Relaxed point defects in Mg2TeSe (R3m)

Each is one defect in a periodic cell, named by the atoms that it adds and removes. Nearby atoms may have rearranged, and its site needn't be the most stable one. Unless it was free, the lattice is the bulk crystal's, which may come from another functional.

Si in place of one Te atom (Mg48Se24SiTe23, charge -1, atomic moments summing to 0.4 μB), relaxed in r2SCAN+rVV10:
96
Lattice="4.3679 -12.609 -7.1566 8.7358 -10.0872 7.1566 -10.9197 -11.3481 0" pbc="T T T"
Se -2.182 -23.958 -4.579
Se -4.352 -20.166 -4.594
Se 0.012 -20.16 -4.575
Se 2.208 -16.42 -4.571
Se 6.563 -16.406 -4.584
Se -0.022 -12.616 -4.591
Se 4.36 -12.622 -4.601
Se 2.188 -8.843 -4.6
Se -2.168 -16.366 -4.523
Mg -4.376 -25.227 -3.858
Mg -6.541 -21.446 -3.873
Mg -2.169 -21.425 -3.85
Mg 2.157 -13.894 -3.881
Mg -0.002 -10.106 -3.863
Mg 0.009 -25.214 -3.83
Mg 2.192 -21.424 -3.822
Mg 4.372 -17.665 -3.839
Mg -4.346 -17.643 -3.844
Mg 0.02 -17.632 -3.818
Mg -2.173 -13.853 -3.79
Te -2.173 -21.434 -1.068
Te 4.373 -17.658 -1.052
Te 8.755 -17.669 -1.053
Te 2.189 -13.88 -1.085
Te 6.568 -13.888 -1.077
Te 0.009 -10.112 -1.075
Te 4.374 -10.1 -1.087
Te -2.138 -6.356 -1.052
Te 2.203 -6.324 -1.067
Te 2.173 -29.036 -1.041
Te 0.024 -25.23 -1.044
Te 4.424 -25.231 -1.014
Te 10.782 -21.572 -1.025
Te 2.169 -21.422 -1.03
Te 6.526 -21.412 -1.049
Te -4.358 -17.656 -1.05
Te 0.003 -17.647 -1.02
Te -6.556 -13.874 -1.05
Te -2.185 -13.855 -1.004
Te -4.385 -10.069 -1.03
Te -0.028 -2.57 -1.036
Mg 4.443 -30.193 -0.012
Mg 2.227 -26.496 0.009
Mg 8.535 -23.002 -0.023
Mg -4.359 -22.706 -0.014
Mg -0.005 -22.704 0.027
Mg 4.362 -22.695 0.014
Mg 10.91 -19.023 -0.016
Mg -2.181 -18.921 0.034
Mg 2.193 -18.899 0.047
Mg 6.557 -18.909 0.026
Mg -4.372 -15.133 0.025
Mg 0.017 -15.118 0.04
Mg 4.369 -15.132 0.006
Mg 8.75 -15.144 0.012
Mg 2.192 -11.365 0.002
Mg -6.575 -11.344 0.008
Mg -2.184 -11.319 0.035
Mg 0.027 -7.599 0.016
Mg 4.381 -7.586 0.01
Mg -4.37 -7.519 0.004
Mg -2.345 -3.796 -0.019
Mg 2.168 -3.796 0.002
Mg 6.815 -26.189 0.071
Se 2.19 -11.348 2.549
Se 6.584 -11.343 2.528
Se 2.193 -26.483 2.581
Se -0.001 -22.697 2.594
Se 4.371 -22.687 2.593
Se -2.192 -18.92 2.601
Se 2.183 -18.893 2.617
Se 6.552 -18.908 2.588
Se -4.365 -15.134 2.592
Se 0.012 -15.122 2.606
Se 4.377 -15.128 2.552
Se 8.742 -15.138 2.575
Se -2.172 -11.34 2.604
Se 0.015 -7.578 2.582
Se 4.375 -7.582 2.576
Mg 0.003 -27.755 3.301
Mg -2.202 -23.96 3.343
Mg 2.189 -23.956 3.32
Mg 0 -20.173 3.341
Mg 4.37 -20.164 3.338
Mg -6.549 -16.41 3.32
Mg -2.17 -16.392 3.332
Mg 6.536 -16.376 3.332
Mg 2.191 -8.858 3.331
Mg -4.372 -20.215 3.352
Mg 2.221 -16.354 3.37
Mg 0.037 -12.589 3.356
Mg 4.399 -12.586 3.443
Si 4.505 -12.661 5.988
Te -0.028 -20.144 6.125
Te 2.236 -16.207 6.157
Mg 8.686 -10.119 7.135
